Relaxed surfaces of PdSn2 (Fm-3m)

Miller indices refer to the conventional cell with roughly a = 6.5 Å. A slab's termination, or an adsorbate's site, needn't be the most stable one. Unless it was free, the lattice is the bulk crystal's, which may come from another functional.

A (111) slab (4 Pd and 8 Sn atoms), relaxed in PBEsol:
12
Lattice="4.5566 0 0 -2.2783 3.9461 0 0 0 27.3015" pbc="T T F"
Sn 2.278 1.315 7.199
Pd 0 0 8.16
Sn 0 2.631 8.949
Sn 0 0 10.889
Pd 0 2.631 11.758
Sn 2.278 1.315 12.741
Sn 0 2.631 14.561
Pd 2.278 1.315 15.544
Sn 0 0 16.412
Sn 2.278 1.315 18.353
Pd 0 0 19.142
Sn 0 2.631 20.103

A (110) slab (7 Pd and 14 Sn atoms), relaxed in PBEsol:
21
Lattice="4.5566 0 0 0 6.444 0 0 0 27.9498" pbc="T T F"
Sn 2.278 1.633 7.095
Sn 2.278 4.811 7.095
Pd 0 0 7.327
Sn 0 1.65 9.407
Sn 0 4.794 9.407
Pd 2.278 3.222 9.474
Pd 0 0 11.642
Sn 2.278 1.603 11.706
Sn 2.278 4.841 11.706
Sn 0 1.614 13.975
Pd 2.278 3.222 13.975
Sn 0 4.83 13.975
Sn 2.278 1.603 16.244
Sn 2.278 4.841 16.244
Pd 0 0 16.307
Sn 0 1.65 18.543
Pd 2.278 3.222 18.476
Sn 0 4.794 18.543
Pd 0 0 20.623
Sn 2.278 1.633 20.854
Sn 2.278 4.811 20.854

A (331) slab (10 Pd and 20 Sn atoms), relaxed in PBEsol:
30
Lattice="4.5566 0 0 2.2783 9.9309 0 0 0 28.3244" pbc="T T F"
Sn 2.278 1.536 7.267
Pd 4.557 0.027 7.758
Sn 4.559 8.372 7.878
Sn 4.551 5.313 8.496
Pd 2.275 3.711 8.997
Sn 4.555 2.184 9.351
Sn 2.279 8.852 10.14
Pd 4.559 7.339 10.554
Sn 2.281 5.755 10.77
Sn 2.277 2.619 11.552
Pd 4.554 1.047 11.904
Sn 4.555 9.425 12.363
Sn 4.558 6.26 13.074
Pd 2.281 4.704 13.361
Sn 4.559 3.127 13.794
Sn 4.554 0.01 14.53
Pd 4.554 8.363 14.963
Sn 2.277 6.807 15.25
Sn 2.28 3.642 15.962
Pd 4.559 2.089 16.42
Sn 2.28 0.517 16.773
Sn 4.554 7.311 17.554
Pd 2.276 5.728 17.77
Sn 4.556 4.215 18.184
Sn 4.559 0.952 18.974
Pd 4.56 9.356 19.327
Sn 2.284 7.754 19.828
Sn 2.276 4.695 20.446
Pd 4.556 3.109 20.567
Sn 2.279 1.6 21.058

A (100) slab (10 Pd and 20 Sn atoms), relaxed in PBEsol:
30
Lattice="6.444 0 0 0 6.444 0 0 0 30.39" pbc="T T F"
Pd 0 0 7.875
Sn 1.721 1.712 8.807
Sn 4.723 1.712 8.807
Sn 1.721 4.732 8.807
Sn 4.723 4.732 8.807
Pd 3.222 0 10.53
Pd 0 3.222 10.504
Sn 1.599 1.604 12.017
Sn 4.845 1.604 12.017
Sn 1.599 4.84 12.017
Sn 4.845 4.84 12.017
Pd 0 0 13.632
Pd 3.222 3.222 13.58
Sn 1.62 1.611 15.195
Sn 4.824 1.611 15.195
Sn 1.62 4.833 15.195
Sn 4.824 4.833 15.195
Pd 3.222 0 16.81
Pd 0 3.222 16.758
Sn 1.599 1.618 18.373
Sn 4.845 1.618 18.373
Sn 1.599 4.826 18.373
Sn 4.845 4.826 18.373
Pd 0 0 19.886
Pd 3.222 3.222 19.86
Sn 1.721 1.51 21.583
Sn 4.723 1.51 21.583
Sn 1.721 4.934 21.583
Sn 4.723 4.934 21.583
Pd 0 3.222 22.515
